Relaxed structures from a DFT study of the aqueous equilibrium [Ag(NH3)2]⁺ + NH3 ⇌ [Ag(NH3)3]⁺

They can include metastable forms and fragments. Learned potentials proposed many of the starting structures.

A dissolved species (1 Ag, 9 H and 3 N atoms, charge +1, singlet), relaxed in B3LYP-D4 in a continuum of water:
13
pbc="F F F"
Ag -0.103 -0.102 -0.518
N -1.512 1.507 -1.099
H -2.362 1.479 -0.53
H -1.093 2.43 -0.956
H -1.807 1.463 -2.077
N 0.356 0.397 1.88
H -0.025 1.297 2.181
H -0.053 -0.314 2.491
H 1.358 0.417 2.083
N 1.146 -1.91 -0.832
H 2.128 -1.721 -0.615
H 1.117 -2.27 -1.788
H 0.85 -2.673 -0.218

A dissolved species (1 Ag, 9 H and 3 N atoms, charge +1, singlet), relaxed in B3LYP-D4 in a continuum of water:
13
pbc="F F F"
Ag -0.034 -0.071 -0.21
N -0.098 2.018 0.829
H -0.215 2.797 0.177
H 0.76 2.197 1.355
H -0.87 2.074 1.497
N 0.612 -1.498 1.504
H 0.835 -2.444 1.187
H -0.127 -1.588 2.206
H 1.439 -1.146 1.991
N -0.511 -0.528 -2.36
H -0.197 -1.459 -2.642
H -1.518 -0.491 -2.534
H -0.077 0.139 -3.001

A dissolved species (1 Ag, 9 H and 3 N atoms, charge +1, singlet), relaxed in B3LYP-D4 in a continuum of water:
13
pbc="F F F"
Ag -0.259 -0.012 -0.471
N -1.431 1.868 -0.34
H -2.084 1.842 0.447
H -1.981 2.07 -1.177
H -0.817 2.672 -0.186
N 0.459 -1.887 -1.414
H 0.152 -2.004 -2.382
H 0.132 -2.707 -0.897
H 1.481 -1.928 -1.418
N 0.949 0.014 1.707
H 1.575 0.819 1.778
H 1.521 -0.82 1.857
H 0.303 0.074 2.497

A dissolved species with 12 outer waters (1 Ag, 33 H, 3 N and 12 O atoms, charge +1, singlet), relaxed in B3LYP-D4 in a continuum of water:
49
pbc="F F F"
Ag -0.959 -1.189 -1.729
N -2.941 -0.479 -1.157
H -3.188 -0.919 -0.263
H -2.911 0.536 -1.009
H -3.687 -0.678 -1.825
N 0.652 0.534 -0.821
H 1.067 1.045 -1.601
H 0.263 1.223 -0.178
H 1.409 0.057 -0.334
N 0.728 -2.388 -2.473
H 1.303 -2.624 -1.658
H 1.306 -1.8 -3.087
H 0.511 -3.253 -2.969
O -1.73 0.203 3.075
H -2.226 0.474 3.862
H -0.906 -0.23 3.415
O 1.9 2.387 1.838
H 2.278 2.694 1
H 2.187 1.445 1.912
O -2.276 2.473 -0.696
H -1.714 2.47 0.124
H -2.861 3.24 -0.605
O 2.64 -0.253 2.202
H 2.534 -0.943 1.495
H 3.542 -0.36 2.54
O 1.294 2.135 -3.797
H 0.332 2.148 -3.557
H 1.721 2.745 -3.178
O 0.563 -1.102 3.758
H 1.377 -0.753 3.315
H 0.814 -1.302 4.673
O 2.408 -0.38 -4.027
H 2.028 0.523 -3.903
H 3.27 -0.346 -3.585
O 2.097 -2.212 0.37
H 1.234 -2.493 0.77
H 2.689 -2.968 0.499
O -1.372 2.06 -3.248
H -1.863 2.692 -3.794
H -1.661 2.243 -2.32
O -0.872 2.415 1.615
H 0.112 2.419 1.689
H -1.17 1.637 2.14
O -0.179 -2.888 1.726
H -1.097 -2.595 1.529
H 0.061 -2.375 2.528
O -2.784 -1.829 1.542
H -2.515 -1.085 2.134
H -3.41 -2.354 2.062

A dissolved species with 12 outer waters (1 Ag, 35 H, 3 N and 13 O atoms, charge +1, singlet), relaxed in B3LYP-D4 in a continuum of water:
52
pbc="F F F"
Ag 0.984 -0.087 -1.528
N -0.063 1.792 -2.044
H -0.965 1.613 -2.49
H -0.253 2.314 -1.181
H 0.472 2.4 -2.667
N 1.216 -0.066 0.937
H 0.352 -0.361 1.393
H 1.954 -0.696 1.251
H 1.437 0.867 1.285
N 2.022 -1.996 -2.004
H 3.022 -1.884 -1.821
H 1.917 -2.328 -2.964
H 1.681 -2.732 -1.379
O -1.473 -2.036 -0.056
H -1.53 -1.071 0.145
H -1.659 -2.086 -1.026
O 3.693 1.751 -0.634
H 3.952 0.814 -0.454
H 4.521 2.203 -0.854
O -3.008 0.611 -2.141
H -2.755 0.655 -1.183
H -3.97 0.72 -2.161
O 4.455 -0.866 -0.268
H 5.396 -0.947 -0.056
H 3.996 -1.492 0.346
O 3.195 -2.705 1.329
H 3.119 -2.524 2.277
H 2.289 -2.978 1.039
O 2.177 3.13 1.173
H 2.535 2.969 2.059
H 2.757 2.615 0.558
O 0.769 -3.511 0.376
H -0.037 -2.941 0.271
H 0.446 -4.363 0.702
O -2.082 0.608 0.42
H -1.52 1.39 0.631
H -2.729 0.497 1.155
O -3.702 -2.667 1.422
H -3.465 -3.334 2.084
H -2.885 -2.54 0.877
O -2.017 -1.867 -2.753
H -2.725 -2.45 -3.064
H -2.445 -0.982 -2.631
O -3.961 -0.077 2.32
H -3.649 -0.011 3.235
H -3.905 -1.039 2.097
O -0.543 2.834 0.786
H 0.418 2.945 0.975
H -0.963 3.71 0.93
O -1.782 5.305 1.182
H -2.561 5.225 1.754
H -2.129 5.671 0.353
